Relaxed crystal structures

Mn3Al9Ge (P63/mmc), relaxed in r2SCAN:
{"group": "P6_3/mmc", "cell": {"a": 7.532, "c": 7.771}, "sites": [["Mn", "6h", 0.1186, 0.2372, 0.25], ["Al", "6h", 0.4587, 0.9174, 0.25], ["Al", "12k", 0.2051, 0.4102, 0.562], ["Ge", "2a", 0, 0, 0]]}

Mn3Ga9Si (P63/mmc), relaxed in r2SCAN:
{"group": "P6_3/mmc", "cell": {"a": 7.522, "c": 8.015}, "sites": [["Mn", "6h", 0.1172, 0.2344, 0.25], ["Ga", "6h", 0.4648, 0.9296, 0.25], ["Ga", "12k", 0.2067, 0.4134, 0.5584], ["Si", "2a", 0, 0, 0]]}

Mn3Ga9Si (P63/mmc), no spin, relaxed in r2SCAN:
{"group": "P6_3/mmc", "cell": {"a": 7.439, "c": 7.685}, "sites": [["Mn", "6h", 0.1228, 0.2456, 0.25], ["Ga", "6h", 0.4599, 0.9198, 0.25], ["Ga", "12k", 0.1985, 0.397, 0.5651], ["Si", "2a", 0, 0, 0]]}

Mn3Ga9Ge (P63/mmc), relaxed in r2SCAN:
{"group": "P6_3/mmc", "cell": {"a": 7.665, "c": 8.02}, "sites": [["Mn", "6h", 0.1202, 0.2404, 0.25], ["Ga", "6h", 0.4643, 0.9286, 0.25], ["Ga", "12k", 0.2095, 0.419, 0.5604], ["Ge", "2a", 0, 0, 0]]}

Mn3Al9Sn (P63/mmc), relaxed in r2SCAN:
{"group": "P6_3/mmc", "cell": {"a": 7.686, "c": 7.931}, "sites": [["Mn", "6h", 0.124, 0.248, 0.25], ["Al", "6h", 0.4592, 0.9184, 0.25], ["Al", "12k", 0.2089, 0.4178, 0.5627], ["Sn", "2a", 0, 0, 0]]}
